Relaxed structures from a DFT study of atomic S adsorbed on hydroxylated monoclinic ZrO2(-111), with 4.5 bridging OH per nm²

They can include metastable forms and reference structures, such as a clean host or a free molecule. Learned potentials proposed many of the starting structures, and made any amorphous part.

A slab (H12O78SZr36), relaxed in r2SCAN+rVV10 with the first 45 atoms held:
127
Lattice="11.9703 0 0 -4.9808 11.1149 0 0 0 27" pbc="T T F"
H 0.136 2.003 5.001
H 6.455 5.707 5.001
H 0.808 9.414 5
H 7.439 2.711 5.131
H 1.79 6.416 5.131
H -3.862 10.115 5.135
O -0.314 2.757 5.399
O 6.005 6.461 5.4
O 0.357 10.167 5.4
O 7.946 3.331 5.665
O 2.297 7.037 5.664
O -3.355 10.739 5.665
O 10.665 0.424 6.316
O 5.014 4.129 6.315
O -0.636 7.834 6.316
O 4.149 0.677 6.63
O 8.146 0.699 6.563
Zr 9.684 2.355 6.648
O -1.501 4.382 6.631
O 2.496 4.404 6.561
Zr 4.033 6.059 6.648
O -3.155 8.109 6.562
O 4.819 8.087 6.63
Zr -1.617 9.764 6.647
Zr 3.741 2.632 7.046
Zr -1.91 6.337 7.046
Zr 4.411 10.042 7.046
Zr 6.226 0.108 7.101
Zr 0.575 3.813 7.1
Zr 6.894 7.518 7.101
O 1.75 2.014 7.175
O 8.07 5.719 7.178
O 2.42 9.424 7.178
Zr 0.501 0.4 7.405
Zr 6.821 4.106 7.405
Zr 1.17 7.811 7.405
O 5.89 2.14 7.743
O 0.24 5.845 7.743
O 6.559 9.55 7.743
O -0.659 2.231 8.026
O 5.661 5.936 8.027
O 0.011 9.641 8.027
O 8.57 3.07 8.241
O 2.919 6.775 8.241
O -2.731 10.48 8.24
O 3.795 3.027 8.985
O -1.851 6.722 8.993
O 4.47 10.437 8.976
O 6.684 0.193 9.302
O 1.032 3.898 9.329
O 7.359 7.606 9.32
O 0.245 0.315 9.55
O 6.568 4.032 9.545
O 0.908 7.726 9.542
Zr 5.562 2.038 9.833
Zr 6.232 9.437 9.838
Zr -0.098 5.738 9.859
O 4.245 0.473 9.99
O -1.401 4.162 10.02
O 4.908 7.87 9.979
Zr 0.386 9.751 10.146
Zr -0.27 2.33 10.199
Zr 6.034 6.055 10.166
Zr 8.624 3.557 10.261
Zr 2.967 7.265 10.258
Zr -2.681 10.988 10.27
O 9.752 1.715 10.44
O 4.09 5.439 10.441
O -1.547 9.148 10.444
Zr 8.416 0.157 10.564
Zr 2.759 3.86 10.594
Zr -2.852 7.571 10.6
O 1.793 1.878 10.91
O 8.101 5.593 10.898
O 2.426 9.288 10.886
O 7.302 1.998 11.092
O 1.647 5.712 11.123
O -3.991 9.395 11.104
O 4.548 2.9 11.422
O 5.136 10.218 11.411
O -1.106 6.588 11.463
O -0.194 2.866 12.215
O 6.106 6.603 12.187
O 0.472 10.313 12.17
O 8.997 3.641 12.38
O 3.319 7.388 12.398
O -2.245 11.083 12.397
O 8.101 0.065 12.683
O 2.45 3.772 12.7
O -3.148 7.51 12.723
O 0.19 0.188 12.902
Zr 7.853 5.517 13.019
Zr 2.193 9.212 13.031
Zr 1.542 1.73 13.113
Zr 7.808 2.107 13.313
Zr 4.623 3.343 13.337
O 6.618 3.928 13.277
Zr 2.128 5.806 13.323
O 0.926 7.614 13.331
Zr -3.623 9.54 13.288
Zr 5.242 10.695 13.328
Zr -1.03 6.894 13.464
Zr 4.418 0.029 13.703
O 5.87 1.538 13.762
O 9.858 1.52 13.784
Zr -1.333 3.523 13.778
O 4.203 5.28 13.767
Zr 4.969 7.279 13.787
O 0.197 5.203 13.868
O 6.494 8.983 13.889
O -1.452 9.081 13.905
O 3.413 1.871 14.103
O -2.324 5.397 14.074
O 3.985 9.178 14.099
O 6.74 6.348 14.745
O 1.013 10.05 14.75
O -2.99 11.005 14.749
O 0.368 2.526 14.781
O 8.661 3.114 15.035
O 3.031 6.848 15.044
H 7.286 6.982 15.229
H 0.649 9.344 15.303
H 0.87 3.004 15.448
H 8.208 3.87 15.427
H 2.599 7.595 15.473
S -1.778 8.39 15.466
H -3.278 11.04 15.664
